Relaxed structures: P63/mmc NiSb(10-10) on F-43m AlSb(110)

4 cells of NiSb(10-10) on 3 of AlSb(110), with [1-210] along [1-1-2]; the film is strained by +4.7% and −3.6% in the plane and −0.3% along its normal. The learned potential PET-MAD placed the film on the substrate, for up to three pairs of terminations. DFT then relaxed up to 6 Å on each side of the interface, with the rest of the substrate held and the rest of the film rigid, and the same atoms of each slab alone.

The strained slab of P63/mmc NiSb(10-10) alone (32 Ni and 32 Sb atoms), relaxed in r2SCAN+rVV10:
64
Lattice="4.3594 6.1652 0 -8.7189 6.1652 0 0 0 25.6" pbc="T T F"
Sb -1.156 2.24 6.659
Sb -5.534 5.339 6.661
Sb 1.03 5.32 6.657
Sb -3.337 8.407 6.659
Ni 0.989 3.035 7.849
Ni -1.102 4.517 7.85
Ni -5.485 7.624 7.849
Ni 1.06 7.606 7.846
Ni -3.397 6.131 7.855
Ni 3.156 6.133 7.857
Ni -1.199 9.213 7.851
Ni -3.296 10.684 7.853
Sb -3.332 3.785 8.766
Sb -7.695 6.863 8.776
Sb -1.165 6.866 8.761
Sb -5.52 9.958 8.781
Sb -0.067 3.782 10.015
Sb -4.433 6.872 10.018
Sb 2.102 6.872 10.017
Sb -2.246 9.949 10.016
Ni -0.066 1.466 11.124
Ni -2.262 3.027 11.115
Ni -4.423 4.552 11.125
Ni 2.115 4.553 11.125
Ni -6.622 6.105 11.115
Ni -0.088 6.107 11.11
Ni -2.24 7.631 11.118
Ni -4.436 9.188 11.123
Sb -2.253 5.328 12.268
Sb -6.612 8.411 12.268
Sb -0.073 8.411 12.268
Sb -4.433 11.494 12.268
Sb -1.163 2.244 13.354
Sb -5.522 5.327 13.354
Sb 1.017 5.327 13.354
Sb -3.343 8.41 13.354
Ni 1.006 3.023 14.494
Ni -1.153 4.549 14.494
Ni -3.354 6.105 14.494
Ni 3.185 6.105 14.494
Ni -5.513 7.632 14.494
Ni 1.027 7.632 14.494
Ni -1.174 9.188 14.494
Ni -3.333 10.715 14.494
Sb -3.342 3.786 15.572
Sb -7.702 6.869 15.572
Sb -1.163 6.869 15.572
Sb -5.522 9.951 15.572
Sb -0.076 3.783 16.813
Sb -4.435 6.866 16.813
Sb 2.104 6.866 16.813
Sb -2.255 9.948 16.813
Ni -0.029 1.439 17.74
Ni -2.299 3.045 17.74
Ni -4.389 4.522 17.74
Ni 2.15 4.522 17.74
Ni -6.658 6.127 17.74
Ni -0.119 6.127 17.74
Ni -2.209 7.604 17.74
Ni -4.479 9.21 17.74
Sb -2.253 5.325 18.952
Sb -6.612 8.408 18.952
Sb -0.073 8.408 18.952
Sb -4.432 11.49 18.952
